Relaxed surfaces of SmThN2Br (P3m1)

Miller indices refer to the conventional cell with roughly a = 4.0 Å, c = 7.5 Å. A slab's termination, or an adsorbate's site, needn't be the most stable one. Unless it was free, the lattice is the bulk crystal's, which may come from another functional.

A (0001) slab (4 Br, 8 N, 4 Sm and 4 Th atoms), relaxed in r2SCAN with the first 10 atoms held:
20
Lattice="4.0189 0 0 0 6.961 0 0 0 30.6819" pbc="T T F"
N 0 2.32 12.563
N 2.009 5.801 12.563
Th 2.009 1.16 12.904
Th 0 4.641 12.904
Br 0 0 15.341
Br 2.009 3.481 15.341
Sm 0 2.32 17.683
Sm 2.009 5.801 17.683
N 2.009 1.16 18.186
N 0 4.641 18.186
Br 0 0.06 8.049
Sm 2.009 5.867 10.11
Sm 0 2.272 10.184
N 0 4.603 10.631
N 2.009 1.195 10.7
N 0 2.289 20.063
N 2.009 5.832 20.156
Th 2.009 1.19 20.403
Th 0 4.601 20.457
Br 2.009 3.433 22.669

A (11-20) slab (6 Br, 12 N, 6 Sm and 6 Th atoms), relaxed in r2SCAN:
30
Lattice="6.961 0 0 0 7.531 0 0 0 25.6673" pbc="T T F"
Br 3.596 0.07 7.682
Th 1.138 4.966 7.81
N 1.1 2.847 7.926
Sm 5.829 2.399 8.034
N 5.937 4.682 8.02
Br 0.01 0.046 9.79
Sm 2.311 2.331 9.827
N 2.251 4.806 9.763
Th 4.623 5.176 9.788
N 4.614 2.89 9.885
Br 3.465 0.049 11.836
N 1.148 2.9 11.824
N 5.783 4.829 11.828
Th 1.135 5.147 11.814
Sm 5.788 2.411 11.861
Br 6.946 0.049 13.832
Sm 2.307 2.411 13.807
N 4.628 2.9 13.843
N 2.303 4.829 13.84
Th 4.615 5.147 13.853
Sm 5.792 2.331 15.841
N 1.133 2.89 15.783
Br 3.49 0.046 15.877
N 5.731 4.806 15.904
Th 1.143 5.176 15.879
Sm 2.349 2.399 17.633
N 2.457 4.682 17.648
N 4.58 2.847 17.741
Th 4.618 4.966 17.857
Br 0.115 0.07 17.985

A (0001) slab (2 Br, 4 N, 2 Sm and 2 Th atoms), relaxed in r2SCAN with the first 3 atoms held:
10
Lattice="4.0189 0 0 -2.0095 3.4805 0 0 0 28.34" pbc="T T F"
Br 0 0 12.999
Sm 0 2.32 15.341
N 2.009 1.16 15.844
Sm 0 2.32 8.008
N 2.009 1.16 8.402
N 0 2.32 10.33
Th 2.009 1.16 10.735
N 0 2.32 17.658
Th 2.009 1.16 18.17
Br 0 0 20.249

A (01-11) slab (5 Br, 10 N, 5 Sm and 5 Th atoms), relaxed in r2SCAN with the first 7 atoms held:
25
Lattice="4.0189 0 0 -2.0095 8.2963 0 0 0 30.1112" pbc="T T F"
N 2.009 5.043 12.823
N 2.009 7.749 14.129
Th 2.009 0.248 15.039
Br 0 2.947 15.07
Sm 2.009 5.56 15.14
N 0 6.503 15.982
N 2.009 0.912 17.288
N 2.01 4.606 8.039
Br -0.001 0.052 8.551
Th 0 5.455 8.662
Sm 2.009 2.602 9.024
N 0 3.461 9.811
N 0 6.263 10.94
Th 2.01 7.057 11.821
Br 2.009 1.455 11.986
Sm 0 4.098 12.029
Th 0 1.71 18.154
Br 2.009 4.421 18.276
Sm 0 7.026 18.294
N 2.009 7.972 19.145
N 0.001 2.464 20.386
Th 2.01 3.153 21.295
Sm 0 0.235 21.438
Br 0 5.785 21.783
N 2.009 1.214 22.107
